Relaxed structures: amorphous Si73Ba15La12 oxide

A learned potential made each cell by melting and quenching, and DFT then relaxed it at 0 K.

A cell of the glass, with its volume free (Ba5La4O63Si26), relaxed in r2SCAN+rVV10:
98
Lattice="11.4268 0 0 0 11.4268 0 0 0 11.4268" pbc="T T T"
O 3.226 4.185 0.087
Ba 9.548 8.024 0.094
O 10.416 4.339 0.225
O 8.557 0.443 0.537
O 3.971 1.209 0.563
O 10.794 10.6 0.624
La 5.363 3.192 0.806
O 5.735 5.799 0.758
Ba 2.869 6.848 1.015
O 1.194 8.795 0.997
Si 0.961 10.35 1.027
O 7.365 8.198 1.449
Ba 1.844 2.48 1.735
Si 10.302 4.842 1.782
O 9.311 6.082 1.819
Si 8.087 0.1 2.051
O 6.58 10.836 2.072
O 0.411 5.259 2.185
O 7.254 3.742 2.318
O 1.193 11.181 2.442
Si 7.262 9.367 2.496
O 4.042 3.144 2.739
O 9.854 3.543 2.668
O 8.749 10.149 2.698
La 7.181 6.126 2.825
O 8.315 1.365 2.997
Si 8.383 3.014 3.203
O 2.599 6.2 3.34
Si 1.204 5.548 3.644
O 6.683 8.607 3.814
Si 1.222 0.095 4.032
O 0.648 1.601 4.198
O 1.388 4.031 4.205
O 2.72 0.063 4.577
O 0.222 6.414 4.601
O 5.812 5.378 4.688
O 8.17 3.177 4.779
O 8.97 6.176 4.753
O 4.688 9.932 4.775
O 0.241 10.484 4.758
La 4.175 3.408 4.88
O 5.133 1.174 5.129
Si 5.968 9.073 5.229
Si 0.923 2.861 5.309
Si 10.282 6.843 5.334
Si 4.14 11.363 5.349
O 10.274 8.463 5.517
Ba 7.792 0.778 5.874
O 10.986 3.237 6.041
O 5.569 7.7 5.999
Si 11.271 9.618 6.029
O 2.306 2.596 6.06
Si 5.852 6.083 6.132
O 6.986 9.89 6.127
La 8.979 4.228 6.677
O 1.193 9.09 6.79
O 10.407 6.332 6.945
O 4.556 5.514 6.998
O 7.169 5.858 7.023
O 3.904 11.121 6.958
O 10.423 10.575 7.078
O 7.907 2.513 7.887
O 5.386 3.258 7.922
Ba 7.412 8.277 8.105
O 6.035 0.777 8.196
Si 4.696 11.313 8.34
Si 4.683 4.644 8.371
Si 10.663 7.043 8.401
Si 1.461 8.766 8.375
O 0.109 0.982 8.516
O 0.826 7.298 8.631
Si 10.896 10.909 8.597
Si 6.516 2.304 8.692
O 9.839 8.35 8.701
O 3.149 4.375 8.823
O 5.247 9.831 8.893
O 2.944 8.706 8.971
O 10.808 3.469 9.183
O 0.638 9.937 9.151
O 3.641 0.396 9.462
O 10.182 5.948 9.53
Si 0.164 2.112 9.641
O 5.484 5.315 9.595
O 9.675 11.005 9.695
Si 4.247 9.011 9.898
O 1.638 2.584 10.122
Si 2.37 4.065 10.183
Si 10.973 4.727 10.205
O 6.443 2.487 10.263
O 1.115 5.123 10.348
O 7.427 6.999 10.341
O 4.842 7.632 10.453
Si 5.999 6.424 10.709
O 10.814 1.578 10.984
Si 3.385 0.078 11.058
Si 9.946 0.23 11.177
O 3.943 9.939 11.192
O 1.786 11.323 11.408

A cell of the glass, with its volume free (Ba6La4O64Si26), relaxed in r2SCAN+rVV10:
100
Lattice="11.3754 0 0 0 11.3754 0 0 0 11.3754" pbc="T T T"
O 10.126 0.147 0.116
O 7.755 0.451 0.057
Si 0.32 11.118 0.417
Ba 9.288 2.699 0.461
O 0.766 6.949 0.526
O 5.128 3.955 0.691
O 0.968 1.135 0.882
O 2.981 5.512 1.088
Ba 9.529 7.992 1.326
O 0.403 9.86 1.437
Si 7.334 11.322 1.529
O 6.185 10.211 1.562
Si 1.585 6.087 1.685
Si 4.121 4.56 1.801
O 0.665 4.775 2.026
O 4.109 8.715 2.017
O 8.673 10.646 2.221
O 6.883 1.249 2.406
Si 5.579 9.061 2.492
La 1.333 2.371 2.622
O 3.331 3.487 2.711
O 5.017 5.538 2.719
O 6.544 7.706 2.705
La 2.146 9.284 2.783
O 10.284 3.259 2.92
O 9.871 6.07 2.943
O 1.723 6.969 3.019
Si 10.799 4.805 3.175
O 2.106 0.217 3.608
Si 5.921 6.482 3.63
O 10.892 0.002 3.685
Si 9.363 10.769 3.721
Si 7.14 1.502 4.009
O 5.508 9.719 4.003
O 7.463 3.105 4.211
O 8.576 0.736 4.289
O 9.377 9.319 4.33
O 6.994 5.652 4.514
Si 0.832 0.182 4.64
O 0.06 4.751 4.675
O 4.853 7.24 4.651
O 6.108 1.036 5.092
O 0.743 1.686 5.218
O 5.012 4.018 5.193
Si 6.593 4.172 5.245
Ba 2.699 5.54 5.206
Si 5.003 8.791 5.221
Ba 3.778 1.655 5.449
La 9.856 2.765 5.389
Ba 10.244 7.271 5.482
O 3.472 9.22 5.523
O 1.073 10.226 5.54
O 1.434 7.734 6.271
O 6.157 8.715 6.332
Si 2.054 9.188 6.394
O 7.372 3.907 6.642
O 9.452 0.931 6.778
O 8.302 7.088 7.177
O 4.622 11.144 7.342
O 9.933 3.938 7.381
Si 6.849 7.708 7.392
O 5.896 6.328 7.507
Ba 6.698 1.172 7.692
O 4.207 2.597 7.671
O 2.366 9.85 7.846
O 3.35 5.224 7.87
Si 10.127 0.512 8.15
O 0.982 4.035 8.09
O 11.057 10.527 8.111
Si 4.677 5.945 8.507
Si 3.589 10.775 8.485
Si 10.897 3.452 8.588
O 10.963 1.81 8.736
La 8.211 5.086 8.689
O 6.797 8.568 8.764
Si 2.227 4.608 8.925
O 4.129 7.373 8.99
Si 3.741 2.212 9.128
O 8.855 0.165 9.169
O 3.017 0.763 9.205
O 0.664 8.154 9.412
Si 0.052 9.67 9.46
O 5.3 4.971 9.632
O 4.233 9.919 9.72
O 2.798 3.388 9.813
O 1.801 5.847 9.842
O 10.242 4.116 9.897
O 5.104 2.264 10.069
Si 4.236 8.408 10.244
O 10.006 9.451 10.209
Si 7.11 8.181 10.319
O 7.319 3.613 10.419
O 0.993 10.6 10.391
O 7.98 6.848 10.459
Si 1.527 7.292 10.477
Si 5.727 3.683 10.592
Si 8.901 10.73 10.625
O 2.832 8.099 11.012
O 5.614 8.06 11.024
O 7.82 9.48 11

A cell of the glass, with its volume free (Ba5La4O63Si26), relaxed in r2SCAN+rVV10:
98
Lattice="11.3314 0 0 0 11.3314 0 0 0 11.3314" pbc="T T T"
Ba 3.873 6.4 0.003
O 0.752 1.028 0.147
Si 4.612 10.142 0.144
Si 9.701 6.332 0.182
O 9.922 4.717 0.276
O 3.019 9.784 0.409
O 9.015 2.284 0.762
Si 9.134 0.656 0.927
O 7.533 0.279 1.094
Ba 6.027 3.045 1.308
Si 9.655 3.601 1.473
O 5.443 10.157 1.508
O 1.594 5.515 1.605
O 9.45 7.022 1.594
O 1.058 8.289 1.634
O 5.463 5.563 1.769
O 7.871 9.14 1.97
O 10.03 0.054 2.089
O 11.072 3.246 2.091
Si 6.951 10.455 2.073
La 0.862 10.595 2.205
O 8.481 4.173 2.41
Si 1.486 6.954 2.36
Si 8.523 7.83 2.628
O 3.052 7.13 2.924
O 1.996 1.238 3.071
O 4.121 2.783 3.1
Si 6.087 5.868 3.197
O 7.33 6.899 3.164
La 1.418 3.652 3.51
O 6.895 11.001 3.576
Si 3.417 1.492 3.822
O 6.658 4.448 3.832
O 0.64 6.731 3.773
O 9.573 8.12 3.836
O 4.378 0.175 3.897
O 9.846 5.434 4.004
Si 8.404 4.527 4.098
O 1.588 9.809 4.319
O 5.083 6.405 4.379
Si 3.467 6.568 4.384
Si 10.469 6.868 4.381
Si 5.829 0.217 4.679
O 8.901 3.088 4.72
O 2.899 5.112 4.822
O 6.086 1.679 5.246
O 3.067 2.079 5.319
O 0.213 3.085 5.475
O 7.998 5.421 5.537
O 2.952 7.631 5.501
La 4.923 3.577 5.615
Si 2.224 9.09 5.578
Si 9.986 2.784 5.898
O 5.867 10.437 5.887
O 10.691 7.118 5.97
O 3.296 10.094 6.302
O 9.848 1.311 6.486
Ba 1.08 0.626 6.581
O 1.076 8.993 6.731
O 9.713 4.001 7.034
Si 8.317 4.846 6.977
Ba 1.274 5.142 6.978
Si 4.746 10.153 7.008
Si 10.956 8.32 7.079
O 9.887 9.441 7.287
O 7.047 3.848 7.372
O 3.658 4.042 7.743
O 5.046 8.815 7.862
O 4.693 0.108 8.017
O 8.357 5.987 8.124
O 11.33 7.342 8.336
La 8.838 11.299 8.265
O 11.222 0.527 8.869
Si 6.98 3.152 8.884
O 8.033 2.023 9.122
O 5.473 2.595 9.051
Si 3.983 3.272 9.115
O 7.297 9.609 9.068
O 3.041 1.859 9.163
Si 6.053 8.658 9.152
Si 3.767 0.414 9.301
O 6.204 7.011 9.328
O 2.626 10.563 9.304
O 1.456 5.529 9.521
Si 7.488 6.03 9.489
Si 0.76 6.948 9.699
O 7.039 4.501 9.884
O 2.003 8.013 9.989
Si 11.253 0.177 10.419
Si 2.008 9.563 10.441
O 5.105 8.943 10.502
O 3.814 3.966 10.555
O 4.611 0.256 10.707
O 8.375 6.648 10.662
O 0.483 9.965 10.733
O 9.632 0.069 10.802
O 10.997 6.991 10.864
Ba 1.216 3.495 11.125

A cell of the glass, with its volume free (Ba6La4O64Si26), relaxed in r2SCAN+rVV10:
100
Lattice="11.432 0 0 0 11.432 0 0 0 11.432" pbc="T T T"
O 3.537 6.798 0.008
O 4.718 1.304 0.13
Si 3.197 1.67 0.483
O 5.593 8.307 0.645
Ba 11.065 9.848 0.909
O 3.141 3.18 1.036
O 1.095 6.994 1.098
O 9.595 6.684 1.173
O 8.967 11.193 1.446
O 2.48 0.677 1.505
Si 7.406 11.192 1.53
Si 6.858 2.628 1.591
O 5.652 3.689 1.71
O 4.122 10.171 1.72
Si 5.316 9.128 2.02
O 8.271 3.219 2.136
O 7.108 6.355 2.146
O 6.707 1.124 2.207
Si 4.073 3.73 2.245
O 6.682 9.974 2.362
Si 8.639 6.54 2.489
Si 2.889 10.892 2.521
O 1.668 9.912 2.729
O 3.721 5.195 2.756
O 4.91 8.263 3.318
O 4.18 2.624 3.411
Ba 2.028 7.406 3.361
O 8.893 7.901 3.365
O 8.995 5.282 3.542
Si 8.458 3.735 3.691
La 5.634 6.067 3.783
O 3.561 0.125 3.89
O 6.871 3.647 4.242
O 1.889 2.308 4.262
Si 3.462 1.657 4.547
O 11.135 7.085 4.526
O 9.383 2.964 4.711
Si 9.882 8.037 4.653
O 10.3 9.614 4.744
O 0.335 0.285 5.102
Ba 5.886 10.22 5.252
O 4.969 1.812 5.513
Si 5.84 3.221 5.47
Si 1.173 1.621 5.57
O 4.892 4.481 5.674
Si 11.421 10.267 5.707
O 1.28 9.3 5.837
Ba 11.098 4.921 5.897
O 6.412 7.047 5.853
O 9.007 7.722 6.021
O 2.695 1.21 6.129
O 2.135 6.732 6.057
La 9.246 1.368 6.549
O 0.228 2.473 6.504
O 7.741 11.257 6.506
Si 7.786 6.866 6.627
O 8.294 5.28 6.675
O 6.843 3.014 6.774
Si 1.621 8.042 6.817
O 10.731 10.547 7.156
Ba 4.113 6.002 7.535
O 5.349 9.306 7.633
Si 7.72 4.078 7.657
O 0.248 7.727 7.69
O 2.84 8.517 7.782
La 3.955 1.695 8.122
O 7.644 7.259 8.238
O 8.905 3.264 8.314
Si 3.977 9.528 8.433
O 3.509 11.048 8.445
O 0.52 5.319 8.544
O 2.792 3.84 8.56
O 6.694 4.859 8.687
Ba 7.605 10.099 8.785
Si 10.789 10.925 8.776
O 0.803 0.278 8.93
O 9.603 0.633 8.872
Si 0.236 6.877 9.072
O 6.047 1.129 9.217
Si 1.45 4.217 9.373
Si 7.019 6.3 9.416
O 0.494 2.888 9.561
O 5.578 6.871 9.842
O 10.48 9.735 9.758
O 1.51 7.345 9.937
O 10.342 6.872 9.988
O 4.128 9.007 9.994
Si 0.913 1.385 10.105
O 2.494 1.561 10.449
La 9.492 2.392 10.59
O 7.976 6.178 10.662
Si 6.108 1.098 10.793
O 1.749 4.939 10.801
Si 4.671 7.779 10.872
O 9.96 4.479 11.132
Si 9.542 6 11.123
O 11.336 1.055 11.286
Si 1.929 6.5 11.298
O 7.082 2.338 11.391
O 6.801 11.168 11.381

A cell of the glass, with its volume free (Ba5La6O66Si26), relaxed in r2SCAN+rVV10:
103
Lattice="11.4051 0 0 0 11.4051 0 0 0 11.4051" pbc="T T T"
O 10.839 0.549 0.063
O 1.422 7.161 0.067
O 6.054 10.388 0.15
O 0.809 2.899 0.553
O 5.759 5.982 0.962
O 9.637 3.342 1.05
La 2.902 4.687 1.063
O 4.27 2.845 1.296
O 1.838 9.655 1.341
La 7.381 3.585 1.528
O 10.111 8.716 1.479
O 3.592 0.235 1.558
Si 11.113 3.686 1.565
Si 6.43 10.729 1.645
O 0.423 5.116 1.721
O 8.111 10.513 1.694
O 6.143 0.981 1.81
O 7.436 7.987 1.828
Si 4.581 1.446 1.985
Si 8.688 8.998 2.15
Si 6.686 6.578 2.169
La 0.691 7.484 2.156
Si 2.229 10.928 2.253
O 1.142 0.606 2.563
O 7.746 5.498 2.617
O 2.887 6.433 2.657
Ba 10.131 0.525 2.819
O 5.807 10.062 2.949
O 11.185 2.97 3.062
O 4.535 4.624 3.305
O 5.604 6.922 3.375
O 7.907 2.513 3.542
O 4.385 1.787 3.62
O 2.292 3.357 3.577
O 2.845 10.42 3.731
Si 4.047 6.464 3.793
O 8.806 9.119 3.78
Si 3.874 3.318 3.956
Si 0.838 3.097 4.273
O 1.094 8.432 4.335
O 3.804 8.079 4.459
La 6.55 8.866 4.66
Si 2.53 9.093 4.655
Si 8.293 2.834 5.045
O 0.889 1.77 5.248
O 0.467 4.356 5.175
O 9.71 2.05 5.348
O 3.746 5.871 5.332
O 10.747 11.013 5.428
O 8.456 4.405 5.456
O 4.035 3.273 5.609
O 7.643 7.063 5.722
La 10.38 8.606 5.658
La 3.613 0.397 5.762
Si 10.913 1.097 5.928
O 7.193 2.224 6.126
O 6.027 5.008 6.145
O 10.557 6.398 6.142
O 2.675 9.718 6.14
O 5.705 10.633 6.13
Si 4.477 4.732 6.232
Si 7.587 5.548 6.228
Si 11.355 5.101 6.523
O 1.339 5.484 7.318
Ba 4.063 7.898 7.414
O 7.759 9.6 7.409
O 10.938 1.361 7.532
O 10.614 4.023 7.512
Si 6.38 10.507 7.623
Si 7.174 2.12 7.733
O 3.849 4.937 7.713
O 7.866 5.427 7.84
O 3.017 0.759 7.885
O 10.284 8.872 7.878
O 6.856 0.578 8.18
Si 10.267 2.659 8.276
Si 2.341 4.751 8.325
O 8.644 2.439 8.367
O 5.996 3.035 8.381
O 2.056 3.182 8.519
Si 8.841 9.042 8.571
O 5.336 9.8 8.576
Si 2.701 1.788 9.05
Si 7.422 6.309 9.116
O 5.806 6.755 9.193
O 8.339 7.612 9.162
O 2.472 8.264 9.328
O 2.237 5.496 9.748
O 10.806 2.597 9.789
O 9.023 10.025 9.8
O 4.072 2.051 9.897
Si 5.403 3.019 9.931
O 1.635 1.143 10.128
Si 2.526 7.029 10.335
O 4.803 4.474 10.403
O 7.246 5.482 10.51
Ba 0.061 9.54 10.46
Ba 3.863 10.32 10.563
Ba 8.277 0.672 10.729
Si 5.517 5.958 10.689
Si 0.291 1.755 10.885
O 6.556 2.536 10.894
O 4.015 6.794 10.978
